Relaxed structures from a DFT study of a vacancy of Zr in HfZrO4 (Pc)

They can include metastable forms and reference structures, such as a clean host or a free molecule. Learned potentials proposed many of the starting structures, and made any amorphous part.

A periodic cell (Hf24O96Zr23, charge -3, net moment 1 μB), relaxed in HSE06:
143
Lattice="-5.2731 -10.1022 5.0861 -5.25 5.0511 -10.1482 5.2808 -5.0511 -10.1641" pbc="T T T"
O -1.377 -4.851 -16.495
O -1.449 0.297 -16.397
O -0.698 -2.171 -15.514
Hf -2.441 -6.228 -15.222
Hf 0.211 -3.845 -15.198
Hf -2.372 -1.151 -15.236
O -3.807 -5.216 -13.958
O -3.814 -0.17 -13.962
O -1.186 -4.858 -13.945
O -1.186 0.216 -13.912
O -4.566 -7.894 -13.415
O -1.906 -7.233 -13.433
O -4.56 -2.872 -13.418
O 0.707 -2.931 -13.307
O -2.002 -2.103 -13.238
Zr -2.802 -8.96 -12.675
Zr -5.411 -6.238 -12.66
Zr -0.146 -6.231 -12.679
Zr -2.779 -3.854 -12.665
Zr 2.504 -3.871 -12.677
Zr -0.162 -1.205 -12.703
Zr -2.771 1.182 -12.685
O 3.895 -4.9 -11.482
O -3.87 -10.229 -11.363
O -1.319 -9.888 -11.433
O -4.048 -5.188 -11.406
O 1.23 -5.223 -11.413
O -1.409 -4.86 -11.405
O -4.041 -0.188 -11.411
O -1.404 0.198 -11.385
O -3.381 -7.835 -10.903
O -0.718 -7.224 -10.856
O -5.974 -2.186 -10.891
O -3.358 2.197 -10.858
O -5.96 -7.215 -10.841
O -3.343 -2.852 -10.822
O 1.941 -2.868 -10.844
O -0.697 -2.172 -10.815
Hf -2.468 -11.235 -10.191
Hf -5.082 -9.013 -10.225
Hf 0.199 -8.92 -10.158
Hf -5.119 1.179 -10.205
Hf -2.464 -6.225 -10.146
Hf 2.867 -6.214 -10.097
Hf -5.093 -3.856 -10.132
Hf 0.199 -3.885 -10.146
Hf -2.429 -1.17 -10.14
O 3.878 -4.681 -9.011
O -3.854 -10.313 -8.864
O -1.22 -9.925 -8.899
O 1.37 -5.289 -8.882
O -3.835 -5.217 -8.877
O -6.448 -4.872 -8.871
O -1.215 -4.846 -8.877
O -3.813 -0.112 -8.861
O -6.446 0.116 -8.92
O -1.164 0.178 -8.866
O 3.262 -7.347 -8.49
O -4.559 -7.931 -8.35
O -7.184 -2.197 -8.351
O -1.932 -12.277 -8.322
O 0.639 -7.956 -8.323
O -7.21 -7.211 -8.312
O -1.954 -7.219 -8.334
O 0.715 -2.885 -8.347
O -4.554 -2.841 -8.333
O -1.939 -2.155 -8.32
O -4.592 1.876 -8.27
Zr -0.166 -11.29 -7.598
Zr -2.808 -8.93 -7.619
Zr 2.498 -8.877 -7.627
Zr -5.414 -6.261 -7.616
Zr -0.155 -6.233 -7.62
Zr -8.061 -3.855 -7.592
Zr -2.785 -3.864 -7.609
Zr 2.539 -3.925 -7.627
Zr -5.41 -1.151 -7.59
Zr -0.121 -1.211 -7.612
Zr -2.706 1.207 -7.538
O -9.308 -5.245 -6.365
O 1.212 -5.219 -6.358
O -4.052 -10.291 -6.335
O 1.209 -10.287 -6.333
O -1.418 -9.916 -6.338
O -4.046 -5.24 -6.339
O -6.674 -4.851 -6.332
O -1.419 -4.871 -6.343
O -4 -0.22 -6.326
O -1.371 0.163 -6.33
O -0.713 -12.298 -5.786
O -3.348 -7.911 -5.8
O 1.921 -7.887 -5.817
O -5.972 -7.246 -5.8
O -0.716 -7.237 -5.783
O -3.343 -2.876 -5.791
O -8.623 -2.824 -5.836
O 1.887 -2.818 -5.782
O -5.978 -2.185 -5.798
O -0.724 -2.204 -5.814
O -3.303 2.149 -5.73
Hf -2.433 -11.295 -5.052
Hf -5.084 -8.933 -5.076
Hf 0.197 -8.922 -5.086
Hf -7.728 -6.202 -5.074
Hf -2.449 -6.225 -5.078
Hf -5.089 -3.874 -5.075
Hf 0.202 -3.873 -5.084
Hf -2.459 -1.177 -5.08
Hf 0.163 -14.032 -5.013
O -8.967 -5.079 -3.919
O -3.823 -10.269 -3.814
O -1.186 -9.904 -3.809
O -3.805 -5.215 -3.81
O -6.399 -4.905 -3.81
O -1.186 -4.878 -3.822
O -3.819 -0.197 -3.786
O -1.196 0.181 -3.838
O -4.563 -7.916 -3.276
O -7.232 -7.214 -3.253
O -1.937 -7.224 -3.267
O -4.568 -2.862 -3.279
O 0.702 -2.88 -3.261
O -1.923 -2.188 -3.299
O -1.961 -12.208 -3.195
Zr -0.15 -6.232 -2.559
Zr -0.155 -1.167 -2.562
Zr -2.781 -8.922 -2.54
Zr -5.398 -6.223 -2.531
Zr -2.796 -3.839 -2.531
O -4.043 -10.274 -1.274
O -1.422 -9.893 -1.252
O -4.022 -5.25 -1.262
O -1.417 -4.864 -1.28
O -6.005 -7.256 -0.756
O -3.395 -2.841 -0.771
O -0.729 -2.208 -0.777
O -3.357 -7.907 -0.733
Hf -2.447 -11.287 0
Hf -5.086 -8.918 -0.004
Hf -2.46 -6.225 0.005
O -3.839 -10.267 1.25
O -3.843 -5.226 1.261
O -4.579 -7.906 1.785

A periodic cell (Hf24O96Zr23, charge -2), relaxed in HSE06:
143
Lattice="-5.2731 -10.1022 5.0861 -5.25 5.0511 -10.1482 5.2808 -5.0511 -10.1641" pbc="T T T"
Zr 0.163 -1.353 -17.465
O -1.226 -4.906 -16.451
O -1.323 0.213 -16.435
O -0.708 -2.193 -15.835
O -3.347 -2.864 -15.531
Hf -2.436 -6.122 -15.322
Hf 0.175 -3.956 -15.249
Hf -2.441 -1.192 -15.168
O -3.815 -5.274 -13.915
O -1.213 -4.85 -13.948
O -3.839 -0.177 -13.95
O -1.182 0.2 -13.912
O -1.933 -7.221 -13.484
O -4.58 -7.975 -13.401
O 0.722 -2.867 -13.433
O -4.635 -2.949 -13.258
O -1.931 -2.111 -13.278
Zr -2.729 -8.87 -12.673
Zr -0.195 -6.266 -12.704
Zr -5.389 -6.23 -12.672
Zr -2.804 -3.849 -12.694
Zr 2.487 -3.832 -12.699
Zr -0.127 -1.183 -12.666
Zr -2.776 1.172 -12.676
O 1.196 -5.233 -11.451
O -1.382 -9.935 -11.423
O -4.043 -5.22 -11.396
O 3.826 -4.873 -11.381
O -1.41 -4.845 -11.416
O -4.033 -0.208 -11.416
O -1.4 0.206 -11.382
O -3.949 -10.187 -11.326
O -0.774 -7.278 -10.971
O -3.376 -7.85 -10.89
O -5.988 -7.222 -10.853
O 1.905 -2.843 -10.916
O -6.012 -2.214 -10.889
O -3.35 2.199 -10.894
O -3.323 -2.869 -10.821
O -0.677 -2.159 -10.824
Hf 2.695 -6.245 -10.296
Hf -2.444 -6.206 -10.152
Hf -5.1 1.142 -10.181
Hf -2.414 -11.239 -10.129
Hf -5.1 -8.888 -10.111
Hf 0.239 -8.938 -10.112
Hf 0.186 -3.862 -10.141
Hf -5.081 -3.847 -10.139
Hf -2.43 -1.184 -10.144
O -6.339 0.044 -9.005
O -1.251 -9.853 -8.877
O -3.83 -5.227 -8.883
O 1.487 -5.125 -8.945
O -6.463 -4.872 -8.881
O -1.178 -4.872 -8.894
O -3.761 -0.165 -8.894
O -1.157 0.172 -8.864
O -3.837 -10.283 -8.849
O 4.043 -5.133 -8.745
O 0.741 -7.723 -8.583
O -1.913 -12.291 -8.391
O 3.573 -6.474 -8.375
O -4.583 2.131 -8.387
O -4.563 -7.913 -8.318
O -7.194 -7.239 -8.333
O -1.952 -7.212 -8.345
O -4.558 -2.866 -8.336
O 0.715 -2.857 -8.315
O -7.219 -2.193 -8.322
O -1.911 -2.172 -8.318
Zr -0.092 -11.227 -7.619
Zr -2.779 -8.914 -7.596
Zr -0.123 -6.277 -7.644
Zr -5.422 -6.229 -7.603
Zr -8.053 -3.861 -7.591
Zr -2.792 -3.858 -7.617
Zr -0.128 -1.183 -7.593
Zr -5.446 -1.129 -7.604
Zr -2.747 1.151 -7.636
Zr 2.482 -3.885 -7.539
O -4.044 -5.233 -6.358
O 1.168 -10.393 -6.251
O -4.04 -10.277 -6.306
O -1.42 -9.953 -6.348
O -9.324 -5.259 -6.294
O 1.24 -5.26 -6.343
O -6.692 -4.899 -6.335
O -1.407 -4.846 -6.34
O -3.954 -0.18 -6.347
O -1.397 0.21 -6.312
O -3.497 2.37 -5.991
O -0.716 -7.282 -5.862
O -0.743 -12.358 -5.792
O -3.353 -7.909 -5.788
O -5.972 -7.245 -5.785
O -8.624 -2.888 -5.76
O -3.344 -2.862 -5.797
O 1.909 -2.865 -5.779
O -6.032 -2.254 -5.84
O -0.704 -2.186 -5.781
Hf 0.258 -13.944 -5.075
Hf -2.428 -11.295 -5.066
Hf 0.24 -8.951 -5.078
Hf -5.076 -8.922 -5.053
Hf -7.722 -6.238 -5.055
Hf -2.433 -6.234 -5.111
Hf -5.101 -3.871 -5.098
Hf 0.168 -3.897 -5.076
Hf -2.44 -1.182 -5.071
O -3.833 -5.255 -3.853
O -3.801 -10.288 -3.775
O -1.192 -9.974 -3.801
O -6.44 -4.875 -3.803
O -1.207 -4.891 -3.833
O -3.831 -0.159 -3.827
O -1.2 0.165 -3.784
O -9.038 -5.232 -3.741
O -1.896 -12.388 -3.295
O -7.19 -7.25 -3.284
O -1.945 -7.244 -3.31
O -4.572 -2.861 -3.325
O 0.683 -2.88 -3.261
O -1.939 -2.181 -3.269
O -4.565 -7.933 -3.242
Zr -2.803 -3.907 -2.596
Zr -2.781 -8.903 -2.506
Zr -0.187 -6.263 -2.513
Zr -5.415 -6.23 -2.529
Zr -0.172 -1.206 -2.511
O -1.427 -9.935 -1.262
O -4.031 -5.216 -1.329
O -1.435 -4.867 -1.31
O -4.047 -10.287 -1.225
O -3.392 -2.853 -0.845
O -3.369 -7.905 -0.697
O -6.024 -7.262 -0.723
O -0.791 -2.22 -0.725
Hf -2.467 -11.266 0.023
Hf -5.084 -8.908 0.046
Hf -2.487 -6.168 0.07
O -4.046 -5.402 1.152
O -3.838 -10.298 1.299
O -4.599 -7.982 1.881

A periodic cell (Hf24O96Zr23, charge -4), relaxed in HSE06:
143
Lattice="-5.2731 -10.1022 5.0861 -5.25 5.0511 -10.1482 5.2808 -5.0511 -10.1641" pbc="T T T"
Zr -0.205 -1.229 -17.774
O -1.378 0.203 -16.492
O -1.227 -4.925 -16.44
O -0.666 -2.149 -15.881
O -3.326 -2.888 -15.497
Hf -2.441 -6.14 -15.307
Hf 0.174 -3.909 -15.27
Hf -2.426 -1.209 -15.191
O -3.818 -5.258 -13.915
O -1.208 -4.838 -13.939
O -3.831 -0.187 -13.945
O -1.188 0.198 -13.946
O -1.926 -7.224 -13.451
O -4.554 -7.918 -13.397
O 0.7 -2.875 -13.402
O -1.929 -2.106 -13.284
O -4.635 -2.936 -13.24
Zr -2.772 -8.901 -12.687
Zr -5.398 -6.221 -12.681
Zr -0.175 -6.24 -12.689
Zr 2.481 -3.864 -12.686
Zr -2.802 -3.846 -12.703
Zr -0.132 -1.186 -12.677
Zr -2.782 1.174 -12.682
O -4.011 -10.271 -11.4
O -1.4 -9.937 -11.433
O -4.039 -5.228 -11.39
O 1.18 -5.199 -11.445
O 3.847 -4.898 -11.425
O -1.428 -4.845 -11.412
O -4.036 -0.191 -11.397
O -1.396 0.204 -11.396
O -3.358 -7.898 -10.87
O -0.761 -7.257 -10.932
O -5.972 -7.24 -10.852
O 1.921 -2.841 -10.882
O -6.007 -2.212 -10.883
O -3.318 2.191 -10.884
O -3.32 -2.861 -10.816
O -0.677 -2.162 -10.829
Hf -2.456 -11.267 -10.155
Hf -5.084 -8.948 -10.161
Hf -2.448 -6.22 -10.154
Hf 0.191 -3.877 -10.157
Hf 0.236 -8.924 -10.105
Hf 2.843 -6.292 -10.088
Hf -5.079 -3.848 -10.14
Hf -2.426 -1.172 -10.138
Hf -5.08 1.164 -10.117
O -6.311 0.011 -8.997
O -3.851 -10.291 -8.875
O -1.274 -9.86 -8.892
O -3.831 -5.229 -8.881
O 1.458 -5.177 -8.911
O -6.45 -4.881 -8.881
O -1.188 -4.867 -8.897
O 4.08 -4.762 -8.89
O -3.739 -0.154 -8.876
O -1.148 0.176 -8.872
O 0.621 -7.802 -8.496
O -1.931 -12.279 -8.355
O 3.451 -7.12 -8.414
O -4.575 -7.932 -8.337
O -7.196 -7.234 -8.326
O -1.99 -7.188 -8.32
O -4.552 -2.87 -8.334
O 0.721 -2.859 -8.335
O -7.217 -2.202 -8.32
O -1.907 -2.172 -8.32
O -4.512 2.167 -8.339
Zr -0.112 -11.224 -7.626
Zr -2.785 -8.912 -7.62
Zr -0.122 -6.266 -7.634
Zr -5.415 -6.24 -7.611
Zr -8.061 -3.855 -7.571
Zr -2.788 -3.862 -7.619
Zr 2.511 -3.871 -7.625
Zr -0.121 -1.182 -7.601
Zr -5.436 -1.138 -7.582
Zr -2.751 1.191 -7.598
O -1.422 -9.926 -6.357
O -4.039 -5.235 -6.353
O -4.039 -10.271 -6.32
O -9.317 -5.254 -6.318
O 1.251 -5.258 -6.343
O -6.683 -4.905 -6.337
O -1.406 -4.843 -6.338
O -3.959 -0.208 -6.348
O -1.368 0.191 -6.329
O 1.16 -10.396 -6.25
O -0.749 -12.321 -5.771
O -3.345 -7.903 -5.788
O -0.704 -7.256 -5.821
O -5.963 -7.241 -5.785
O -8.601 -2.876 -5.768
O -3.337 -2.866 -5.797
O 1.922 -2.863 -5.792
O -6.017 -2.264 -5.826
O -0.697 -2.192 -5.795
O -3.346 2.189 -5.801
Hf 0.183 -13.965 -5.077
Hf -2.43 -11.271 -5.069
Hf -5.072 -8.916 -5.055
Hf 0.242 -8.949 -5.086
Hf -7.726 -6.23 -5.058
Hf -2.429 -6.224 -5.098
Hf -5.091 -3.872 -5.084
Hf 0.192 -3.895 -5.084
Hf -2.441 -1.169 -5.082
O -3.809 -10.262 -3.789
O -1.192 -9.92 -3.81
O -9.085 -5.226 -3.794
O -3.825 -5.236 -3.839
O -6.454 -4.869 -3.808
O -1.196 -4.878 -3.827
O -3.837 -0.176 -3.823
O -1.207 0.174 -3.812
O -7.172 -7.232 -3.273
O -1.95 -7.221 -3.288
O -4.57 -2.86 -3.303
O 0.703 -2.875 -3.277
O -1.926 -2.183 -3.291
O -1.944 -12.245 -3.229
O -4.558 -7.918 -3.244
Zr -2.797 -3.871 -2.555
Zr -2.773 -8.896 -2.509
Zr -5.411 -6.213 -2.521
Zr -0.184 -6.245 -2.503
Zr -0.171 -1.186 -2.531
O -1.419 -9.925 -1.255
O -4.029 -5.204 -1.32
O -1.433 -4.858 -1.291
O -4.034 -10.282 -1.241
O -3.373 -2.83 -0.792
O -0.707 -2.22 -0.762
O -3.357 -7.9 -0.697
O -5.994 -7.247 -0.722
Hf -2.455 -11.281 0.013
Hf -5.078 -8.904 0.035
Hf -2.481 -6.163 0.082
O -4.051 -5.416 1.154
O -3.834 -10.293 1.28
O -4.612 -7.986 1.882
